Relaxed structures: amorphous In52Sn29W19 oxide

A learned potential made each cell by melting and quenching, and DFT then relaxed it at 0 K.

A cell of the glass, with its volume free (In18O65Sn10W6), relaxed in r2SCAN+rVV10:
99
Lattice="10.9804 0 0 0 10.9804 0 0 0 10.9804" pbc="T T T"
Sn 6.827 5.59 0.07
O 10.737 7.252 0.354
O 1.189 1.26 0.527
O 5.04 6.338 0.56
W 1.778 3.465 0.739
O 6.119 3.845 0.818
O 2.561 8.014 0.917
O 2.508 5.048 1.06
O 0.528 9.748 1.074
O 9.537 1.362 1.267
O 7.864 6.681 1.324
O 7 0.368 1.408
In 9.764 5.654 1.4
O 3.165 10.681 1.558
O 8.67 3.868 1.873
O 5.133 8.833 1.916
O 8.86 9.298 2.093
O 2.488 2.493 2.185
In 5.106 10.969 2.156
O 0.342 4.055 2.284
In 4.168 5.697 2.342
Sn 1.536 0.456 2.49
In 7.083 8.148 2.592
Sn 8.544 0.162 2.672
In 6.593 3.091 2.775
In 10.744 8.713 2.824
O 10.551 6.686 3.027
In 3.225 8.68 3.041
Sn 9.913 2.846 3.171
O 5.104 1.645 3.348
O 4.673 3.988 3.31
O 2.78 6.719 3.436
O 10.736 0.929 3.527
O 1.487 9.661 3.543
O 8.151 1.859 3.62
O 5.765 6.648 3.597
O 6.987 10.086 3.826
In 1.069 5.457 3.877
O 2.516 1.1 4.172
W 3.526 2.622 4.176
O 8.042 7.223 4.286
O 4.39 9.963 4.334
O 2.329 3.926 4.435
O 7.179 4.348 4.404
O 9.955 9.319 4.711
O 10.302 4.004 4.757
W 6.786 5.95 5.014
W 5.901 10.177 5.35
In 9.739 7.394 5.544
O 0.607 6.461 5.573
In 10.718 10.913 5.743
O 6.393 0.75 5.916
O 3.974 2.491 5.914
O 9.524 1.599 6.165
O 5.484 5.834 6.24
O 6.636 8.74 6.215
O 8.176 6.033 6.398
O 1.603 10.616 6.59
Sn 10.312 3.411 6.668
O 1.051 2.504 6.95
O 4.482 9.985 7.022
O 2.41 8.219 7.36
O 9.4 10.396 7.406
O 10.399 7.716 7.526
Sn 2.861 2.804 7.631
In 1.141 6.39 7.556
O 8.457 3.373 7.669
O 2.63 4.879 7.66
W 2.806 9.903 7.692
Sn 8.433 1.227 7.89
O 10.436 5.029 7.887
In 4.584 5.489 8.092
O 4.676 3.362 8.336
Sn 8.451 5.404 8.318
In 6.238 8.648 8.257
O 6.937 10.894 8.368
O 2.922 0.898 8.462
Sn 9.43 8.923 8.715
O 4.686 7.402 8.824
O 8.001 7.47 8.847
O 6.511 5.165 9.11
O 9.923 1.569 9.272
O 1.667 7.006 9.543
O 0.299 9.432 9.51
O 2.868 9.582 9.665
O 7.384 2.007 9.915
In 5.389 2.816 10.136
O 6.055 9.22 10.271
O 8.756 10.047 10.282
Sn 6.917 0.026 10.393
O 8.763 5.002 10.374
In 2.982 0.601 10.54
O 3.024 2.902 10.459
In 10.513 0.16 10.741
W 1.135 8.207 10.733
O 5.03 0.874 10.839
In 9.165 2.92 10.752
O 0.25 3.718 10.773
In 4.377 8.182 10.795

A cell of the glass, with its volume free (In18O68Sn10W7), relaxed in r2SCAN+rVV10:
103
Lattice="11.0516 0 0 0 11.0516 0 0 0 11.0516" pbc="T T T"
In 5.247 4.968 0.015
O 6.966 3.751 0.223
O 8.126 0.524 0.271
W 1.502 7.085 0.261
O 5.43 1.104 0.422
In 3.199 10.46 0.416
O 7.168 8.651 0.517
O 2.094 8.666 0.854
O 10.033 4.657 1.115
In 7.105 2.014 1.431
O 3.851 4.263 1.376
Sn 8.14 5.043 1.386
W 5.805 7.827 1.392
Sn 2.925 2.449 1.648
O 6.328 5.966 1.59
In 9.54 10.56 1.647
O 0.971 2.945 1.741
O 4.682 9.227 1.746
O 1.03 6.315 1.797
O 9.711 1.614 2.047
O 3.135 0.518 2.159
O 4.105 6.859 2.58
O 7.757 3.569 2.737
O 0.333 10.348 2.654
O 6.416 7.968 3.137
W 10.857 2.409 3.233
O 6.529 1.174 3.289
Sn 4.121 4.913 3.306
O 8.666 6.056 3.275
O 8.304 10.111 3.258
O 3.894 2.809 3.433
O 10.331 8.151 3.371
In 10.888 6.047 3.545
In 4.536 0.695 3.681
O 2.599 9.367 3.709
Sn 4.364 8.433 3.856
O 1.263 1.803 4.04
O 10.453 3.993 3.963
In 8.334 8.11 4.032
W 0.823 9.204 3.966
O 2.336 4.831 4.241
Sn 7.863 0.532 4.622
O 9.849 1.299 4.572
In 7.669 4.361 4.63
O 5.656 5.078 4.57
O 1.198 7.38 4.66
O 5.161 10.006 4.683
O 3.563 1.017 5.438
O 4.163 7.297 5.446
O 0.489 10.14 5.426
In 2.465 2.704 5.59
O 7.813 2.429 5.655
O 10.125 6.173 5.776
O 7.266 7.989 5.81
In 2.479 6.169 5.867
O 8.916 10.232 5.923
In 5.813 6.411 6.342
O 6.632 0.277 6.377
Sn 10.456 0.589 6.438
O 7.522 5.223 6.554
O 3.043 4.256 6.776
In 4.436 10.93 6.844
O 0.878 1.872 6.864
O 5.558 2.798 6.986
Sn 7.388 9.497 7.096
O 2.619 9.672 7.172
W 7.102 2.17 7.452
W 10.522 6.424 7.467
O 1.21 5.853 7.611
O 5.405 9.178 7.593
O 8.962 1.215 7.726
O 0.222 8.171 7.675
O 3.799 6.486 7.872
O 3.502 1.181 8.223
O 8.954 7.312 8.177
O 0.002 10.655 8.157
O 9.907 4.986 8.43
W 1.455 9.364 8.434
O 6.277 6.733 8.464
O 7.647 3.47 8.613
Sn 7.866 5.469 8.586
Sn 2.81 4.87 8.674
O 6.401 1.032 8.82
In 1.531 1.544 8.931
Sn 4.605 7.929 9.019
O 7.944 9.706 9.022
O 1.437 3.633 9.378
O 4.516 4.045 9.41
O 2.379 8.079 9.381
In 9.469 0.278 9.581
In 4.659 1.996 9.696
O 1.816 10.543 9.819
O 4.656 9.68 10.096
O 10.848 1.665 10.172
In 8.97 8.038 10.207
O 11.026 7.161 10.379
In 6.497 10.593 10.429
O 2.543 5.807 10.539
O 8.148 6.124 10.539
O 2.853 1.715 10.845
In 11.032 3.567 10.844
O 4.919 7.078 10.87
O 10.004 9.669 10.896

A cell of the glass, with its volume free (In18O68Sn10W7), relaxed in r2SCAN+rVV10:
103
Lattice="11.1774 0 0 0 11.1774 0 0 0 11.1774" pbc="T T T"
O 11.13 8.502 0.045
O 9.43 10.423 0.231
In 6.295 2.698 0.323
O 8.182 6.998 0.409
O 2.841 1.851 0.549
In 3.751 8.001 0.712
O 10.62 5.691 1.018
In 9.774 3.825 1.138
O 5.197 1.059 1.22
O 5.712 6.814 1.382
W 10.533 9.538 1.416
O 3.554 9.853 1.546
O 6.815 9.794 1.573
O 0.606 3.063 1.694
O 5.255 3.766 1.739
In 1.389 5.048 1.667
O 2.996 6.382 1.69
O 0.671 10.642 1.787
In 7.439 7.884 2.183
O 7.626 1.674 2.304
Sn 3.833 2.299 2.324
O 0.375 7.981 2.436
Sn 4.551 5.438 2.648
Sn 6.245 0.202 2.734
O 9.264 9.089 2.715
O 2.981 4.059 2.897
In 0.586 1.525 3.033
O 9.937 0.609 3.113
O 9.427 3.458 3.2
O 2.52 0.984 3.287
In 3.28 10.229 3.557
O 5.08 1.621 3.813
O 0.862 5.764 3.771
W 8.583 2.031 3.9
O 7.818 6.735 3.885
O 5.112 7.027 3.901
O 5.325 9.955 3.857
W 0.972 7.789 4.103
O 2.673 8.245 4.069
O 7.578 0.053 4.366
O 5.38 4.775 4.455
O 0.724 3.125 4.636
O 0.26 9.324 4.713
In 9.521 10.349 4.658
O 7.391 2.78 4.935
W 6.461 6.418 5.039
W 0.478 4.715 5.349
O 9.633 1.368 5.383
In 5.327 3.014 5.524
O 3.44 10.716 5.647
In 5.905 10.647 5.702
O 0.455 6.929 5.783
O 3.235 2.451 6.011
O 10.059 4.464 6.096
O 7.164 5.14 6.173
O 6.437 7.825 6.169
O 9.339 9.42 6.468
O 5.575 1.296 6.649
O 1.018 0.817 6.655
W 2.8 0.876 6.684
O 1.539 4.679 6.779
O 9.137 6.855 6.942
In 10.435 1.911 7.149
Sn 10.707 8.064 7.227
O 4.91 4.223 7.411
O 3.748 8.299 7.434
O 6.471 10.153 7.612
Sn 8.579 5.07 7.678
In 7.858 8.401 7.757
O 8.565 3.045 7.949
O 0.979 9.275 7.93
O 3.454 0.52 8.314
O 9.736 0.612 8.658
In 5.681 0.935 8.651
O 0.261 2.884 8.71
O 0.641 6.81 8.67
Sn 2.367 7.825 8.702
Sn 0.968 4.789 8.82
O 7.368 6.195 8.818
In 5.043 9.072 8.783
O 2.945 5.705 8.938
W 4.219 4.217 9.027
O 9.698 8.543 9.022
O 2.792 3.11 9.076
O 10.034 5.132 9.17
In 10.969 10.274 9.458
Sn 8.96 2.19 9.721
O 5.245 2.662 9.665
O 7.005 8.625 9.707
O 7.329 1.081 10.144
O 4.72 7.511 10.131
O 5.115 10.664 10.133
O 1.262 0.369 10.214
O 2.578 8.949 10.328
O 5.247 4.982 10.371
Sn 6.47 6.62 10.54
In 9.979 6.823 10.468
Sn 1.16 2.337 10.68
O 1.313 4.366 10.754
In 7.309 10.308 10.838
O 8.103 3.605 11.023
In 3.186 11.027 10.996
O 10.329 2.119 11.123

A cell of the glass, with its volume free (In18O65Sn10W6), relaxed in r2SCAN+rVV10:
99
Lattice="10.8977 0 0 0 10.8977 0 0 0 10.8977" pbc="T T T"
O 7.429 1.421 0.006
O 6.345 6.799 0.06
O 9.281 7.274 0.131
O 4.833 0.613 0.15
O 10.581 2.332 0.428
In 1.249 3.939 0.377
In 6.678 10.329 0.527
O 3.52 7.033 0.606
O 2.244 2.094 0.737
O 0.993 8.457 0.67
W 10.147 8.87 0.897
O 10.697 5.048 1.354
O 8.071 9.133 1.516
In 7.753 6.939 1.63
O 4.99 9.405 1.599
O 8.609 2.648 1.842
In 0.856 1.034 1.909
O 4.892 5.059 1.907
O 10.267 10.462 1.946
O 4.614 2.476 2.038
Sn 4.498 0.361 2.264
O 2.573 10.645 2.329
O 6.625 0.501 2.427
O 2.307 4.626 2.364
In 0.781 6.553 2.485
In 4.418 7.613 2.539
O 9.997 7.852 2.525
In 6.742 2.616 2.645
O 8.077 5.087 2.574
Sn 9.803 3.976 2.841
O 6.303 7.094 3.141
O 2.272 7.795 3.133
O 0.37 2.592 3.187
W 3.835 4.298 3.229
In 8.259 10.281 3.267
O 0.032 5.304 3.93
O 5.7 3.792 4.071
Sn 2.319 9.562 4.083
O 4.622 0.551 4.32
In 7.031 5.508 4.338
O 1.069 0.203 4.397
O 3.843 5.626 4.428
O 4.195 8.935 4.385
O 3.291 2.888 4.47
O 9.197 0.551 4.602
O 6.965 1.811 4.84
O 8.94 3.724 4.79
O 7.276 9.215 4.787
In 1.266 2.27 5.058
O 8.783 6.587 5.188
Sn 5.009 2.205 5.525
Sn 5.543 9.888 5.506
Sn 10.143 5.2 5.723
O 1.464 9.054 5.9
In 10.589 10.45 5.887
W 8.48 1.975 5.992
O 1.03 4.042 6.086
O 6.392 6.188 6.16
O 10.305 1.915 6.266
Sn 7.832 7.831 6.404
O 0.41 6.732 6.486
In 4.431 5.733 6.633
O 3.604 7.714 6.649
O 2.396 1.148 6.712
O 5.201 0.526 6.786
O 4.941 3.642 6.905
O 9.338 9.131 6.923
O 7.971 0.615 7.035
O 7.768 3.236 7.12
W 1.866 7.607 7.099
O 6.17 8.792 7.093
O 2.526 5.754 7.614
O 9.937 4.82 7.678
O 0.284 0.073 7.915
Sn 1.044 4.458 8.027
O 8.038 7.069 8.327
W 1.793 0.987 8.4
In 6.446 4.088 8.43
In 8.9 10.428 8.563
O 5.252 5.859 8.725
O 1.527 8.163 8.737
In 5.004 10.876 8.82
O 3.746 1.696 8.88
O 1.19 2.638 8.919
In 6.204 7.833 9.081
O 9.301 1.581 9.159
O 4.442 8.957 9.316
In 9.462 5.959 9.428
O 6.946 9.967 9.406
O 2.245 10.662 9.664
O 0.562 5.288 9.759
O 8.382 4.114 10.005
O 5.67 3.667 10.348
O 9.805 9.771 10.265
O 3.16 4.3 10.431
In 2.767 8.702 10.451
W 8.869 2.452 10.642
Sn 4.039 2.461 10.756
Sn 4.731 5.553 10.766

A cell of the glass, with its volume free (In18O68Sn10W7), relaxed in r2SCAN+rVV10:
103
Lattice="11.131 0 0 0 11.131 0 0 0 11.131" pbc="T T T"
O 2.067 3.706 0.022
W 4.617 7.39 0.09
O 10.666 2.304 0.202
O 2.159 0.806 0.31
O 7.873 1.521 0.436
O 6.063 3.686 0.521
W 1.834 5.417 0.626
O 5.816 8.704 0.581
O 0.94 7.113 0.924
O 5.226 6.128 1.176
O 8.325 7.432 1.2
O 3.416 8.195 1.278
O 8.738 3.881 1.498
In 1.487 9.013 1.569
O 3.974 2.258 1.786
O 0.359 4.872 1.956
O 0.417 10.889 2.037
Sn 10.631 3.053 2.082
O 2.85 5.263 2.135
O 8.65 10.124 2.119
Sn 7.672 0.812 2.34
Sn 2.27 1.047 2.253
In 4.724 4.31 2.263
O 5.804 0.123 2.401
In 4.863 9.419 2.355
O 2.881 10.281 2.636
O 9.585 1.491 2.75
W 8.353 8.222 2.776
O 6.899 2.517 3.065
O 1.157 2.447 3.188
O 6.756 8.688 3.439
Sn 10.193 10.862 3.542
In 8.067 4.318 3.59
O 6.174 5.081 3.594
O 0.912 7.458 3.639
In 5.127 1.551 3.844
O 8.609 6.687 3.78
O 9.833 8.856 3.81
O 10.077 4.046 3.865
Sn 0.35 5.558 3.862
O 3.078 1.079 4.239
O 4.137 3.515 4.263
O 4.296 8.801 4.287
O 8.325 0.28 4.51
In 2.729 10.081 4.832
O 0.531 10.36 4.841
Sn 2.338 2.818 5.032
O 5.699 11.044 5.178
O 1.496 4.62 5.28
Sn 0.174 8.371 5.352
In 5.754 4.319 5.478
Sn 5.864 9.03 5.465
O 6.395 2.222 5.648
O 10.643 6.308 5.624
O 6.414 7.119 5.723
O 7.962 4.645 5.871
O 2.06 8.392 5.998
W 7.304 0.653 6.131
In 8.525 6.764 6.05
O 1.315 1.744 6.407
O 7.498 9.875 6.468
O 9.753 8.509 6.561
O 3.238 10.977 6.628
O 3.662 3.118 6.75
O 8.702 1.541 6.873
In 0.586 5.399 7.194
O 4.902 8.879 7.307
In 8.476 3.509 7.536
O 5.678 4.665 7.505
W 1.935 0.553 7.72
O 3.704 6.18 7.745
In 5.792 6.856 7.728
O 6.426 0.596 7.905
O 1.021 10.198 7.914
O 7.868 7.1 8.043
In 2.721 8.178 7.952
O 10.332 4.126 8.073
W 3.789 4.299 8.101
O 0.937 7.159 8.245
In 8.827 9.318 8.214
O 1.967 4.304 8.352
O 3.424 0.552 8.947
Sn 5.042 10.288 8.891
O 0.951 1.509 9.071
O 7.794 2.669 9.387
O 6.996 9.654 9.389
O 9.38 11.121 9.402
O 4.292 3.462 9.577
In 0.387 3.421 9.716
O 3.84 8.783 9.659
Sn 7.499 0.566 9.775
O 5.764 6.811 9.801
O 9.437 8.283 9.917
In 0.15 7.531 10.128
In 7.762 7.226 10.249
O 8.08 5.092 10.313
O 5.542 0.483 10.428
O 0.29 5.374 10.47
O 3.094 6.253 10.64
In 0.102 0.266 10.674
In 3.885 1.764 10.787
O 0.794 9.463 10.764
W 7.715 3.546 11.122

A cell of the glass, with its volume free (In18O65Sn10W6), relaxed in r2SCAN+rVV10:
99
Lattice="10.9491 0 0 0 10.9491 0 0 0 10.9491" pbc="T T T"
O 9.853 0.403 0.011
O 8.683 5.541 0.019
O 3.506 10.529 0.01
O 0.813 6.151 0.194
O 3.983 2.758 0.272
In 3.509 4.891 0.574
O 10.875 8.795 0.732
O 5.986 0.98 0.793
O 1.172 1.3 1.215
W 1.369 7.753 1.27
In 7.903 8.35 1.313
O 5.851 8.755 1.255
In 0.062 4.5 1.418
O 3.084 6.782 1.396
In 7.35 4.751 1.616
O 9.028 3.476 1.651
O 5.255 5.116 1.709
O 2.119 3.992 1.783
In 4.996 10.48 1.909
In 10.379 0.33 2.035
O 2.258 9.096 2.019
In 4.937 7.217 2.294
Sn 2.576 2.168 2.43
O 7.454 6.726 2.424
O 8.906 9.728 2.422
O 0.479 7.053 2.653
O 3.324 0.325 2.857
O 4.415 2.605 3.231
O 10.79 4.574 3.425
O 0.697 10.381 3.483
O 9.221 1.181 3.608
O 4.159 9.049 3.556
O 6.323 10.922 3.692
O 7.237 4.264 3.786
In 9.15 3.281 3.932
W 2.338 9.878 3.935
O 1.452 2.252 4.042
In 4.895 4.448 4.062
O 5.208 6.522 4.22
Sn 8.303 10.409 4.182
O 2.904 5.148 4.505
In 7.273 6.363 4.569
In 10.793 7.368 4.574
In 5.233 1.438 4.8
O 1.912 8.222 4.773
Sn 1.192 4.034 4.878
O 7.363 8.567 4.869
O 9.199 6.199 5.123
O 9.864 9.114 5.21
In 5.419 9.19 5.191
O 2.576 10.899 5.369
O 10.351 3.528 5.746
O 5.335 3.228 5.77
O 0.845 5.937 5.826
Sn 2.781 6.643 5.911
O 8.049 10.799 6.154
O 5.162 10.945 6.254
O 4.229 7.965 6.368
O 2.293 3.134 6.494
O 10.606 0.889 6.643
O 8.111 2.498 6.594
O 6.571 5.898 6.614
Sn 8.58 8.803 6.739
In 1.695 1.121 6.944
In 9.767 5.165 6.858
O 3.909 5.494 7.234
In 6.551 3.909 7.309
W 8.956 1.125 7.43
O 6.686 8.662 7.516
O 8.977 7.071 7.645
Sn 5.311 7.043 7.789
O 2.058 7.28 7.829
O 2.84 10.61 7.993
O 9.412 10.033 8.138
In 5.928 10.496 8.118
Sn 3.152 3.803 8.183
O 8.335 4.589 8.412
O 0.28 5.188 8.418
O 7.509 0.821 8.621
O 5.046 3.423 8.767
O 9.849 1.961 8.854
O 2.01 2.177 8.889
O 4.494 8.791 9
W 1.154 6.522 9.2
O 10.767 7.722 9.237
O 4.915 0.893 9.252
Sn 8.11 6.548 9.367
O 6.138 6.411 9.465
W 2.955 9.678 9.531
O 2.696 5.175 9.624
O 1.003 10.489 9.654
Sn 10.119 9.562 9.945
Sn 0.599 1.525 10.203
In 8.961 3.464 10.182
O 2.154 8.129 10.283
O 8.381 8.429 10.278
W 5.468 2.11 10.444
O 6.917 3.24 10.626
O 0.028 3.399 10.632
